Relaxed structures: Fm-3m BaO(100) on P21/c La2Si2O7(011)

6 cells of BaO(100) on 1 of La2Si2O7(011), with [001] along [100]; the film is strained by −1.6% and −4.7% in the plane and +2.5% along its normal. The learned potential PET-MAD placed the film on the substrate, for up to three pairs of terminations. DFT then relaxed up to 6 Å on each side of the interface, with the rest of the substrate held and the rest of the film rigid, and the same atoms of each slab alone.

The interface (42 Ba, 24 La, 126 O and 24 Si atoms), relaxed in r2SCAN+rVV10:
216
Lattice="5.4243 0 0 -0.0936 15.7818 0 0 0 53.76" pbc="T T F"
La 4.159 8.813 6.636
La 4.361 2.788 6.842
O 2.598 10.458 6.854
O 1.254 2.454 7.069
O -0.059 10.707 7.213
O 0.51 7.665 7.295
O 4.003 0.796 7.455
La 3.93 12.674 7.846
Si 1.398 10.665 7.946
O 2.923 4.249 8.04
O 0.158 4.462 8.112
Si 1.486 3.535 8.245
O 3.037 7.548 8.161
O 5.3 14.545 8.52
Si 1.482 7.847 8.586
O 1.75 12.05 8.678
Si 4.056 15.571 8.702
O 2.789 14.564 8.836
O 1.398 9.43 9.016
La 4.201 5.778 9.487
O 1.453 2.929 9.787
O 0.997 6.945 9.82
O 4.534 12.316 9.932
O 4.272 0.711 10.05
La 1.281 13.653 10.427
O 3.96 10.018 11.007
Si 1.524 3.777 11.174
O 2.748 4.847 11.173
O 3.736 7.356 11.26
Si 4.138 11.605 11.32
O 0.158 4.639 11.454
Si 4.211 0.273 11.601
Si 3.972 8.756 11.996
O 2.79 12.223 11.986
O -0.082 15.005 11.951
O 2.753 15.262 12.027
La 1.401 6.818 12.151
O -0.044 11.924 12.316
O 1.871 2.879 12.465
O 4.497 1.539 12.557
O 5.337 8.669 12.892
O 2.748 8.839 13.099
La 4.075 3.812 13.291
La 1.358 0.878 13.45
La 4.066 13.662 13.724
La 1.349 10.728 13.883
O 2.677 5.701 14.074
O 0.087 5.87 14.282
O 0.927 13.001 14.617
O 3.553 11.661 14.708
O 0.044 2.616 14.858
La 4.023 7.722 15.022
O 2.578 15.059 15.146
O 2.634 2.317 15.188
Si 1.452 5.784 15.177
O -0.011 15.317 15.223
Si 1.214 14.267 15.572
O 5.299 9.881 15.679
Si 1.278 2.92 15.87
O 1.738 7.153 15.977
Si 3.943 10.743 15.973
O 2.71 9.691 16.083
O 1.448 4.509 16.179
La 4.108 0.986 16.663
O 1.217 13.835 17.134
O 0.888 2.108 17.205
O 4.537 7.585 17.248
O 4.113 11.64 17.32
La 1.317 8.707 17.791
O 3.976 5.184 18.275
O 2.715 0.002 18.371
O 3.686 2.54 18.476
Si 1.388 14.732 18.481
Si 4.147 6.773 18.584
O 0.031 15.594 18.774
Si 4.117 11.208 18.882
O 5.342 10.158 19.231
Si 3.973 3.909 19.276
O 2.79 7.377 19.265
O 2.753 10.415 19.308
La 1.401 1.971 19.431
O 5.38 7.077 19.596
O 1.778 13.814 19.745
O 4.404 12.474 19.837
O 5.337 3.823 20.172
O 2.748 3.993 20.379
La 3.982 14.747 20.571
La 1.264 11.813 20.73
La 4.066 8.816 21.004
La 1.349 5.881 21.163
O 2.677 0.854 21.354
O 0.087 1.024 21.562
O 0.927 8.154 21.897
O 3.553 6.814 21.988
O -0.049 13.551 22.138
La 4.023 2.875 22.302
Si 1.449 0.956 22.424
O 2.578 10.213 22.426
O -0.003 10.461 22.515
O 2.507 13.271 22.529
Si 1.216 9.415 22.874
O 5.277 5.05 22.975
O 1.692 2.394 23.089
O 2.704 4.832 23.238
Si 1.154 13.909 23.171
Si 3.915 5.909 23.265
O 1.368 15.511 23.465
La 4.029 11.897 24.008
O 1.156 8.957 24.453
O 0.68 13.271 24.558
O 4.506 2.66 24.674
O 4 6.662 24.706
La 1.218 3.93 24.84
O 2.473 10.978 25.544
Si 1.219 9.985 25.749
O 4.26 0.292 25.794
O 5.353 10.954 25.878
O 3.543 13.417 25.915
Si 3.874 1.915 25.953
O 2.27 2.094 25.992
Si 3.979 5.97 26.222
O 2.616 5.133 26.368
O 5.357 5.167 26.401
La 1.32 12.798 26.698
Si 3.862 14.753 26.731
O 1.366 9.18 27.146
La 1.285 6.959 27.279
O 4.532 2.271 27.396
O 3.959 7.118 27.366
La 1.014 0.893 27.451
O 5.209 14.548 27.626
O 2.577 14.994 27.697
O 1.334 12.169 29.107
Ba 4.019 12.203 29.231
O 1.264 6.833 29.557
O 1.242 1.432 29.694
Ba 1.287 9.678 29.815
Ba 1.214 4.156 29.937
Ba 3.934 1.505 30.037
Ba 3.974 6.928 30.016
O 4.01 9.752 30.234
Ba 1.263 14.529 30.222
O 3.938 4.244 30.348
O 3.974 14.475 30.501
O 1.246 4.196 32.621
O 1.268 9.458 32.745
O 3.98 1.578 32.818
Ba 3.976 9.555 32.781
Ba 3.966 4.229 32.867
O 3.975 6.875 32.916
O 1.242 14.714 32.937
Ba 1.276 1.567 32.974
Ba 1.263 6.879 32.963
Ba 3.949 14.662 32.98
Ba 1.245 12.06 33.058
O 3.953 12.079 33.256
O 1.298 1.578 35.788
Ba 4.01 1.578 35.788
Ba 1.282 4.208 35.788
O 3.994 4.208 35.788
O 1.267 6.838 35.788
Ba 3.979 6.838 35.788
Ba 1.251 9.468 35.788
O 3.963 9.468 35.788
O 1.235 12.099 35.788
Ba 3.948 12.099 35.788
Ba 1.22 14.729 35.788
O 3.932 14.729 35.788
Ba 1.298 1.578 38.616
O 4.01 1.578 38.616
O 1.282 4.208 38.616
Ba 3.994 4.208 38.616
Ba 1.267 6.838 38.616
O 3.979 6.838 38.616
O 1.251 9.468 38.616
Ba 3.963 9.468 38.616
Ba 1.235 12.099 38.616
O 3.948 12.099 38.616
O 1.22 14.729 38.616
Ba 3.932 14.729 38.616
O 1.298 1.578 41.445
Ba 4.01 1.578 41.445
Ba 1.282 4.208 41.445
O 3.994 4.208 41.445
O 1.267 6.838 41.445
Ba 3.979 6.838 41.445
Ba 1.251 9.468 41.445
O 3.963 9.468 41.445
O 1.235 12.099 41.445
Ba 3.948 12.099 41.445
Ba 1.22 14.729 41.445
O 3.932 14.729 41.445
Ba 1.299 1.577 44.288
Ba 3.996 4.208 44.288
Ba 1.268 6.838 44.288
Ba 3.965 9.468 44.288
Ba 1.237 12.099 44.288
Ba 3.933 14.729 44.288
O 4.003 1.579 44.356
O 1.275 4.209 44.356
O 3.972 6.839 44.356
O 1.244 9.47 44.356
O 3.94 12.1 44.356
O 1.213 14.73 44.356
O 1.296 1.569 46.921
O 3.992 4.199 46.921
O 1.264 6.83 46.921
O 3.961 9.46 46.921
O 1.233 12.09 46.921
O 3.93 14.721 46.921
Ba 4.01 1.574 47.103
Ba 1.283 4.205 47.103
Ba 3.979 6.835 47.103
Ba 1.251 9.465 47.103
Ba 3.948 12.096 47.103
Ba 1.22 14.726 47.103

The strained slab of Fm-3m BaO(100) alone (42 Ba and 42 O atoms), relaxed in r2SCAN+rVV10:
84
Lattice="5.4243 0 0 -0.0936 15.7818 0 0 0 30.24" pbc="T T F"
Ba 4.02 1.597 6.646
Ba 1.292 4.227 6.645
Ba 3.989 6.858 6.645
Ba 1.261 9.489 6.645
Ba 3.958 12.119 6.646
Ba 1.229 14.749 6.646
O 1.305 1.597 6.818
O 4 4.228 6.817
O 1.273 6.857 6.817
O 3.97 9.488 6.817
O 1.243 12.118 6.818
O 3.939 14.748 6.818
O 4.019 1.598 9.342
O 1.291 4.228 9.343
O 3.988 6.858 9.344
O 1.26 9.489 9.343
O 3.957 12.119 9.344
O 1.228 14.749 9.346
Ba 1.308 1.598 9.453
Ba 4.005 4.229 9.453
Ba 1.277 6.859 9.453
Ba 3.974 9.489 9.453
Ba 1.246 12.119 9.453
Ba 3.942 14.75 9.453
O 1.309 1.6 12.295
Ba 4.021 1.6 12.295
Ba 1.293 4.231 12.295
O 4.005 4.231 12.295
O 1.278 6.861 12.295
Ba 3.99 6.861 12.295
Ba 1.262 9.491 12.295
O 3.974 9.491 12.295
O 1.247 12.122 12.295
Ba 3.959 12.122 12.295
Ba 1.231 14.752 12.295
O 3.943 14.752 12.295
Ba 1.309 1.6 15.123
O 4.021 1.6 15.123
O 1.293 4.231 15.123
Ba 4.005 4.231 15.123
Ba 1.278 6.861 15.123
O 3.99 6.861 15.123
O 1.262 9.491 15.123
Ba 3.974 9.491 15.123
Ba 1.247 12.122 15.123
O 3.959 12.122 15.123
O 1.231 14.752 15.123
Ba 3.943 14.752 15.123
O 1.309 1.6 17.952
Ba 4.021 1.6 17.952
Ba 1.293 4.231 17.952
O 4.005 4.231 17.952
O 1.278 6.861 17.952
Ba 3.99 6.861 17.952
Ba 1.262 9.491 17.952
O 3.974 9.491 17.952
O 1.247 12.122 17.952
Ba 3.959 12.122 17.952
Ba 1.231 14.752 17.952
O 3.943 14.752 17.952
Ba 1.31 1.6 20.796
Ba 4.007 4.231 20.796
Ba 1.279 6.861 20.796
Ba 3.976 9.491 20.796
Ba 1.248 12.121 20.796
Ba 3.945 14.752 20.796
O 4.014 1.601 20.864
O 1.286 4.232 20.864
O 3.983 6.862 20.864
O 1.255 9.492 20.864
O 3.951 12.123 20.864
O 1.224 14.753 20.864
O 1.307 1.592 23.428
O 4.003 4.222 23.428
O 1.276 6.853 23.428
O 3.972 9.483 23.428
O 1.244 12.113 23.428
O 3.941 14.743 23.428
Ba 4.021 1.597 23.61
Ba 1.294 4.228 23.61
Ba 3.99 6.858 23.61
Ba 1.263 9.488 23.61
Ba 3.959 12.118 23.61
Ba 1.231 14.749 23.61
